Relaxed structures from a DFT study of the ligand transfer F* + Si(CH3)4 → CH3* + SiF(CH3)3, which hands CH3 to a top Zr atom (originally bonded to 5 F and 3 O) on fluorinated monoclinic ZrO2(-111), with 18.0 F per nm²

They can include metastable forms and reference structures, such as a clean host or a free molecule. Learned potentials proposed many of the starting structures, and made any amorphous part.

A slab (C4F48H12O48SiZr36), relaxed in r2SCAN+rVV10 with the first 48 atoms held:
149
Lattice="11.9703 0 0 -4.9808 11.1149 0 0 0 30" pbc="T T F"
F 9.416 1.998 6.005
F 3.769 5.708 6.004
F -1.879 9.416 6
F 6.556 1.361 6.582
F 0.907 5.067 6.582
F 7.224 8.771 6.582
F 2.499 2.951 6.812
F 8.819 6.657 6.812
F 3.168 10.36 6.813
F -0.054 2.424 6.918
F 6.268 6.127 6.92
F 0.618 9.832 6.919
F 1.662 0.015 7.116
F 7.983 3.722 7.116
F 2.332 7.427 7.116
F 10.669 0.321 7.457
F 5.018 4.027 7.457
F -0.633 7.733 7.457
Zr 9.733 2.516 7.792
Zr 4.082 6.221 7.793
Zr -1.568 9.925 7.79
O 4.276 0.652 7.855
O -1.375 4.358 7.854
O 4.945 8.062 7.856
Zr 6.382 0.217 8.083
Zr 0.73 3.923 8.081
Zr 7.05 7.628 8.082
Zr 3.832 2.529 8.253
Zr -1.818 6.235 8.253
Zr 4.502 9.94 8.254
F 8.421 0.907 8.529
F 2.77 4.612 8.528
F -2.88 8.319 8.529
Zr 0.496 0.382 8.725
Zr 6.815 4.087 8.724
Zr 1.165 7.793 8.724
F 1.828 2.098 8.913
F 8.149 5.802 8.914
F 2.499 9.507 8.915
O 5.924 2.207 8.965
O 0.273 5.912 8.964
O 6.593 9.617 8.966
O -0.662 2.122 9.224
O 5.658 5.827 9.225
O 0.008 9.533 9.225
O 8.57 3.279 9.473
O 2.92 6.984 9.473
O -2.73 10.69 9.473
O 3.851 2.963 10.199
O -1.798 6.671 10.199
O 4.521 10.375 10.2
O 6.657 0.242 10.515
O 1.005 3.945 10.513
O 7.325 7.651 10.511
O 0.224 0.289 10.84
O 6.544 3.992 10.84
O 0.893 7.698 10.839
Zr 5.556 2.02 11.127
Zr -0.093 5.724 11.126
Zr 6.228 9.428 11.124
O 4.253 0.462 11.312
Zr -0.285 2.362 11.339
O -1.399 4.166 11.308
Zr 6.034 6.066 11.335
O 4.922 7.87 11.31
Zr 0.386 9.771 11.338
Zr 8.608 3.541 11.544
Zr 2.955 7.244 11.543
Zr -2.694 10.951 11.544
O 9.72 1.735 11.565
O 4.069 5.44 11.561
O -1.579 9.146 11.565
Zr -2.881 7.589 11.749
Zr 8.419 0.175 11.751
Zr 2.768 3.882 11.751
O 1.779 1.907 12.037
O 8.097 5.615 12.031
O 2.447 9.315 12.035
O 7.321 1.958 12.374
O 1.668 5.662 12.368
O -3.98 9.369 12.366
O 4.478 2.938 12.683
O -1.175 6.639 12.683
O 5.148 10.343 12.682
O -0.251 2.623 13.407
O 6.06 6.316 13.405
O 0.415 10.026 13.408
O 2.669 0.085 13.659
O 8.989 3.799 13.657
O 3.336 7.487 13.655
O 2.4 3.693 13.906
O -3.252 7.399 13.902
O 3.066 11.093 13.902
F 0.18 0.099 13.967
F 6.503 3.801 13.977
F 0.847 7.504 13.97
Zr 1.51 1.817 14.15
Zr 7.831 5.524 14.143
Zr 2.178 9.221 14.15
F 6.228 8.678 14.346
F 5.548 1.277 14.353
F -0.101 4.982 14.356
Zr 4.494 3.365 14.629
Zr -1.16 7.068 14.628
Zr 5.165 10.773 14.621
Zr 7.597 1.968 14.787
Zr 1.941 5.677 14.802
Zr -3.706 9.381 14.802
O 9.698 1.541 14.973
O 4.048 5.246 15.022
O -1.6 8.95 15.016
Zr -1.415 3.383 15.107
Zr 4.906 7.086 15.095
Zr -0.743 10.792 15.103
F 3.299 1.876 15.432
F -2.358 5.582 15.433
F 3.979 9.275 15.415
F 0.333 2.167 15.761
F 6.665 5.885 15.757
F 1.01 9.585 15.76
F 8.406 3.44 15.976
F 2.735 7.174 15.966
F -2.906 10.871 15.973
F 5.832 2.94 16.068
F 0.184 6.644 16.066
F 6.52 10.33 16.054
F 7.411 0.811 16.277
F 1.774 4.521 16.296
F 8.103 8.224 16.296
F 4.565 0.194 16.89
F -1.067 3.93 16.878
F 5.229 7.601 16.884
H 10.232 0.781 17.53
H 3.321 9.288 17.816
H 8.946 1.732 18.294
C 9.812 1.096 18.49
H 2.134 10.384 18.534
H 6.248 9.292 18.731
C 2.999 9.754 18.749
H 10.577 1.711 18.972
H 2.67 8.944 19.407
Si 4.389 10.722 19.548
C 5.903 9.635 19.71
H 6.727 10.171 20.188
H 5.691 8.747 20.311
C 8.816 0.209 21.231
H 7.928 0.84 21.153
H 9.596 0.795 21.722
H 3.588 10.486 21.887

A slab (C4F48H12O48SiZr36), relaxed in r2SCAN+rVV10 with the first 48 atoms held:
149
Lattice="11.9703 0 0 -4.9808 11.1149 0 0 0 30" pbc="T T F"
F 9.416 1.998 6.005
F 3.769 5.708 6.004
F -1.879 9.416 6
F 6.556 1.361 6.582
F 0.907 5.067 6.582
F 7.224 8.771 6.582
F 2.499 2.951 6.812
F 8.819 6.657 6.812
F 3.168 10.36 6.813
F -0.054 2.424 6.918
F 6.268 6.127 6.92
F 0.618 9.832 6.919
F 1.662 0.015 7.116
F 7.983 3.722 7.116
F 2.332 7.427 7.116
F 10.669 0.321 7.457
F 5.018 4.027 7.457
F -0.633 7.733 7.457
Zr 9.733 2.516 7.792
Zr 4.082 6.221 7.793
Zr -1.568 9.925 7.79
O 4.276 0.652 7.855
O -1.375 4.358 7.854
O 4.945 8.062 7.856
Zr 6.382 0.217 8.083
Zr 0.73 3.923 8.081
Zr 7.05 7.628 8.082
Zr 3.832 2.529 8.253
Zr -1.818 6.235 8.253
Zr 4.502 9.94 8.254
F 8.421 0.907 8.529
F 2.77 4.612 8.528
F -2.88 8.319 8.529
Zr 0.496 0.382 8.725
Zr 6.815 4.087 8.724
Zr 1.165 7.793 8.724
F 1.828 2.098 8.913
F 8.149 5.802 8.914
F 2.499 9.507 8.915
O 5.924 2.207 8.965
O 0.273 5.912 8.964
O 6.593 9.617 8.966
O -0.662 2.122 9.224
O 5.658 5.827 9.225
O 0.008 9.533 9.225
O 8.57 3.279 9.473
O 2.92 6.984 9.473
O -2.73 10.69 9.473
O 3.851 2.963 10.199
O -1.799 6.671 10.199
O 4.521 10.374 10.2
O 6.657 0.242 10.515
O 1.005 3.945 10.513
O 7.325 7.651 10.512
O 0.223 0.289 10.84
O 6.544 3.992 10.84
O 0.892 7.698 10.839
Zr 5.556 2.02 11.126
Zr -0.093 5.725 11.126
Zr 6.228 9.429 11.126
O 4.253 0.461 11.312
Zr -0.284 2.361 11.337
O -1.399 4.166 11.309
Zr 6.035 6.067 11.336
O 4.921 7.871 11.311
Zr 0.386 9.771 11.338
Zr 8.608 3.542 11.543
Zr 2.956 7.245 11.544
Zr -2.694 10.951 11.545
O 9.72 1.736 11.565
O 4.07 5.44 11.563
O -1.579 9.147 11.565
Zr -2.881 7.59 11.749
Zr 8.421 0.175 11.751
Zr 2.768 3.882 11.751
O 1.779 1.907 12.037
O 8.097 5.615 12.032
O 2.447 9.315 12.035
O 7.321 1.957 12.374
O 1.669 5.663 12.367
O -3.981 9.369 12.366
O 4.477 2.938 12.682
O -1.176 6.64 12.682
O 5.148 10.341 12.685
O -0.252 2.622 13.406
O 6.062 6.32 13.405
O 0.415 10.026 13.408
O 2.669 0.084 13.66
O 8.988 3.794 13.654
O 3.337 7.492 13.657
O 2.399 3.692 13.904
O -3.252 7.401 13.902
O 3.068 11.094 13.899
F 0.181 0.097 13.971
F 6.502 3.803 13.969
F 0.848 7.506 13.968
Zr 1.511 1.816 14.15
Zr 7.83 5.526 14.142
Zr 2.179 9.223 14.149
F -0.1 4.983 14.347
F 5.548 1.279 14.35
F 6.224 8.68 14.356
Zr 4.494 3.364 14.628
Zr -1.158 7.067 14.627
Zr 5.166 10.769 14.629
Zr 7.597 1.969 14.775
Zr 1.941 5.675 14.802
Zr -3.706 9.38 14.809
O 9.699 1.536 14.983
O 4.049 5.243 15.018
O -1.599 8.947 15.02
Zr -1.411 3.38 15.096
Zr 4.905 7.085 15.101
Zr -0.742 10.791 15.102
F 3.299 1.877 15.432
F -2.36 5.583 15.427
F 3.97 9.282 15.433
F 0.334 2.164 15.76
F 6.664 5.878 15.758
F 1.009 9.578 15.76
F 8.412 3.436 15.969
F 2.741 7.164 15.971
F -2.9 10.867 15.977
F 5.84 2.944 16.063
F 0.19 6.639 16.062
F 6.517 10.339 16.063
F 7.412 0.812 16.269
F 1.779 4.517 16.294
F 8.099 8.217 16.297
F 4.575 0.206 16.882
F -1.036 3.961 16.852
F 5.231 7.598 16.888
H 9.381 1.536 17.637
H 8.213 4.545 18.155
H 6.525 2.008 18.592
H 10.784 1.963 18.629
C 9.761 1.583 18.659
H 9.789 0.559 19.042
C 8.663 4.44 19.144
H 9.68 4.832 19.092
C 6.893 1.996 19.62
Si 8.641 2.656 19.723
H 8.093 5.07 19.832
H 6.83 0.964 19.976
H 6.208 2.595 20.226
C 9.257 2.583 21.49
H 10.282 2.954 21.566
H 9.246 1.56 21.875
H 8.636 3.192 22.15

A slab (C4F48H12O48SiZr36), relaxed in r2SCAN+rVV10 with the first 48 atoms held:
149
Lattice="11.9703 0 0 -4.9808 11.1149 0 0 0 30" pbc="T T F"
F 9.416 1.998 6.005
F 3.769 5.708 6.004
F -1.879 9.416 6
F 6.556 1.361 6.582
F 0.907 5.067 6.582
F 7.224 8.771 6.582
F 2.499 2.951 6.812
F 8.819 6.657 6.812
F 3.168 10.36 6.813
F -0.054 2.424 6.918
F 6.268 6.127 6.92
F 0.618 9.832 6.919
F 1.662 0.015 7.116
F 7.983 3.722 7.116
F 2.332 7.427 7.116
F 10.669 0.321 7.457
F 5.018 4.027 7.457
F -0.633 7.733 7.457
Zr 9.733 2.516 7.792
Zr 4.082 6.221 7.793
Zr -1.568 9.925 7.79
O 4.276 0.652 7.855
O -1.375 4.358 7.854
O 4.945 8.062 7.856
Zr 6.382 0.217 8.083
Zr 0.73 3.923 8.081
Zr 7.05 7.628 8.082
Zr 3.832 2.529 8.253
Zr -1.818 6.235 8.253
Zr 4.502 9.94 8.254
F 8.421 0.907 8.529
F 2.77 4.612 8.528
F -2.88 8.319 8.529
Zr 0.496 0.382 8.725
Zr 6.815 4.087 8.724
Zr 1.165 7.793 8.724
F 1.828 2.098 8.913
F 8.149 5.802 8.914
F 2.499 9.507 8.915
O 5.924 2.207 8.965
O 0.273 5.912 8.964
O 6.593 9.617 8.966
O -0.662 2.122 9.224
O 5.658 5.827 9.225
O 0.008 9.533 9.225
O 8.57 3.279 9.473
O 2.92 6.984 9.473
O -2.73 10.69 9.473
O 3.851 2.963 10.198
O -1.799 6.672 10.198
O 4.521 10.373 10.204
O 6.659 0.242 10.519
O 1.006 3.946 10.51
O 7.324 7.654 10.514
O 0.223 0.288 10.841
O 6.544 3.991 10.839
O 0.893 7.699 10.839
Zr 5.556 2.02 11.127
Zr -0.093 5.725 11.124
Zr 6.226 9.43 11.131
O 4.253 0.461 11.311
Zr -0.285 2.362 11.335
O -1.399 4.166 11.3
Zr 6.035 6.067 11.337
O 4.922 7.872 11.317
Zr 0.387 9.771 11.339
Zr 8.608 3.543 11.54
Zr 2.956 7.245 11.544
Zr -2.693 10.95 11.544
O 9.72 1.736 11.565
O 4.069 5.441 11.56
O -1.579 9.146 11.566
Zr 2.768 3.884 11.748
Zr -2.88 7.586 11.749
Zr 8.422 0.175 11.759
O 1.779 1.909 12.033
O 8.095 5.615 12.029
O 2.45 9.314 12.037
O 7.322 1.957 12.378
O 1.668 5.663 12.366
O -3.978 9.368 12.371
O 4.475 2.939 12.679
O -1.173 6.635 12.681
O 5.146 10.345 12.7
O -0.25 2.632 13.401
O 6.059 6.306 13.407
O 0.419 10.028 13.407
O 8.996 3.804 13.643
O 2.667 0.087 13.657
O 3.334 7.484 13.659
O 2.399 3.698 13.903
O -3.25 7.39 13.898
O 3.067 11.093 13.91
F 0.177 0.113 13.954
F 6.5 3.799 13.968
F 0.847 7.505 13.971
Zr 1.511 1.821 14.144
Zr 7.829 5.52 14.147
Zr 2.181 9.222 14.151
F 5.538 1.282 14.344
F 6.224 8.666 14.336
F -0.097 4.983 14.361
Zr 4.489 3.368 14.626
Zr -1.16 7.067 14.625
Zr 5.173 10.775 14.645
Zr 7.586 1.969 14.775
Zr 1.946 5.682 14.799
Zr -3.703 9.378 14.794
O 9.693 1.548 14.97
O 4.046 5.246 15.027
O -1.592 8.949 15
Zr -1.419 3.388 15.086
Zr 4.908 7.087 15.101
Zr -0.744 10.794 15.1
F 3.292 1.88 15.431
F -2.347 5.573 15.435
F 3.98 9.275 15.425
F 0.332 2.168 15.754
F 6.663 5.884 15.76
F 1.013 9.585 15.762
F 8.377 3.464 15.943
F 2.737 7.173 15.973
F 6.587 10.296 16.021
F -2.882 10.858 15.974
F 5.82 2.945 16.066
F 0.179 6.647 16.07
F 7.378 0.826 16.271
F 1.766 4.526 16.293
F 8.132 8.201 16.28
F 4.568 0.201 16.884
F -1.133 3.843 16.9
F 5.236 7.61 16.887
H 10.272 0.999 17.454
H 3.999 10.921 17.783
C 9.846 0.325 18.203
H 5.627 10.697 18.448
H 8.393 3.283 18.498
H 7.152 2.061 18.795
C 8.021 2.562 19.23
H -0.708 2.91 19.532
Si 9.352 1.34 19.71
H 7.678 3.127 20.1
C 10.866 2.257 20.313
H -0.31 1.566 20.607
H 2.855 10.75 20.704
C 8.719 0.185 21.038
H 10.632 2.879 21.18
H 4.498 10.567 21.32
H 8.442 0.737 21.939

A slab (CF47H3O48Zr36), relaxed in r2SCAN+rVV10 with the first 48 atoms held:
135
Lattice="11.9703 0 0 -4.9808 11.1149 0 0 0 30" pbc="T T F"
F 9.416 1.998 6.005
F 3.769 5.708 6.004
F -1.879 9.416 6
F 6.556 1.361 6.582
F 0.907 5.067 6.582
F 7.224 8.771 6.582
F 2.499 2.951 6.812
F 8.819 6.657 6.812
F 3.168 10.36 6.813
F -0.054 2.424 6.918
F 6.268 6.127 6.92
F 0.618 9.832 6.919
F 1.662 0.015 7.116
F 7.983 3.722 7.116
F 2.332 7.427 7.116
F 10.669 0.321 7.457
F 5.018 4.027 7.457
F -0.633 7.733 7.457
Zr 9.733 2.516 7.792
Zr 4.082 6.221 7.793
Zr -1.568 9.925 7.79
O 4.276 0.652 7.855
O -1.375 4.358 7.854
O 4.945 8.062 7.856
Zr 6.382 0.217 8.083
Zr 0.73 3.923 8.081
Zr 7.05 7.628 8.082
Zr 3.832 2.529 8.253
Zr -1.818 6.235 8.253
Zr 4.502 9.94 8.254
F 8.421 0.907 8.529
F 2.77 4.612 8.528
F -2.88 8.319 8.529
Zr 0.496 0.382 8.725
Zr 6.815 4.087 8.724
Zr 1.165 7.793 8.724
F 1.828 2.098 8.913
F 8.149 5.802 8.914
F 2.499 9.507 8.915
O 5.924 2.207 8.965
O 0.273 5.912 8.964
O 6.593 9.617 8.966
O -0.662 2.122 9.224
O 5.658 5.827 9.225
O 0.008 9.533 9.225
O 8.57 3.279 9.473
O 2.92 6.984 9.473
O -2.73 10.69 9.473
O 3.874 3.016 10.202
O -1.796 6.684 10.204
O 4.536 10.381 10.206
O 1.021 3.95 10.541
O 7.33 7.654 10.549
O 6.692 0.26 10.55
O 6.559 3.999 10.802
O 0.895 7.711 10.827
O 0.227 0.296 10.855
O 4.246 0.457 11.18
Zr 5.564 2.028 11.165
Zr -0.123 5.74 11.152
O 4.884 7.86 11.228
Zr 6.213 9.432 11.187
O -1.416 4.173 11.305
Zr 0.388 9.798 11.307
Zr -0.263 2.387 11.36
Zr 6.041 6.057 11.38
Zr 8.597 3.566 11.536
Zr 2.966 7.272 11.484
Zr -2.683 10.956 11.511
O 9.743 1.765 11.577
O -1.557 9.146 11.589
O 4.077 5.448 11.675
Zr 8.491 0.182 11.754
Zr 2.81 3.824 11.757
Zr -2.853 7.575 11.777
O 1.817 1.897 12.034
O 8.13 5.637 12.038
O 2.442 9.301 12.024
O 7.334 2.008 12.418
O 1.672 5.702 12.355
O -3.97 9.377 12.397
O 4.416 2.736 12.717
O -1.137 6.594 12.726
O 5.138 10.26 12.75
F 6.145 4.433 13.259
O 6.212 6.834 13.35
O -0.029 2.89 13.378
O 0.455 10.246 13.369
O 2.657 0.029 13.59
O 8.807 3.791 13.718
O 8.053 0.028 13.843
O 3.228 7.498 13.751
O 2.507 3.765 14.016
O -3.19 7.433 13.951
F 0.154 0.177 14.094
Zr 1.584 1.813 14.15
Zr 7.751 5.579 14.128
Zr 2.142 9.348 14.095
F 0.792 7.621 14.198
Zr 2.166 5.776 14.45
O 9.968 1.682 14.467
Zr -3.548 9.513 14.625
Zr 7.938 2.047 14.662
Zr 4.687 3.522 14.686
F 0.077 5.218 14.705
F 6.301 9.012 14.745
F 5.848 1.484 14.808
O 4.186 5.455 14.848
Zr -1.212 7.143 14.774
Zr 5.088 10.887 14.845
O -1.51 9.104 14.922
Zr 5.013 7.294 15.029
F 3.464 1.81 15.148
Zr -1.241 3.506 15.145
Zr -0.68 10.929 15.103
F 6.76 3.722 15.351
F -2.402 5.488 15.364
F 3.877 9.208 15.416
F 1.986 0.003 15.847
F 0.48 2.321 15.761
F 6.754 6.264 15.755
F 1.105 9.844 15.758
F 8.397 0.624 16.109
F 8.941 3.097 16.183
F 2.059 6.498 16.211
F -3.719 8.57 16.283
F 6.088 10.911 16.47
F 4.498 3.434 16.579
F -0.611 7.046 16.569
F 4.833 7.39 16.905
F 4.428 0.151 16.951
C -0.747 4.017 17.238
H 0.274 4.386 17.367
H -1.445 4.749 17.648
H -0.847 3.083 17.802
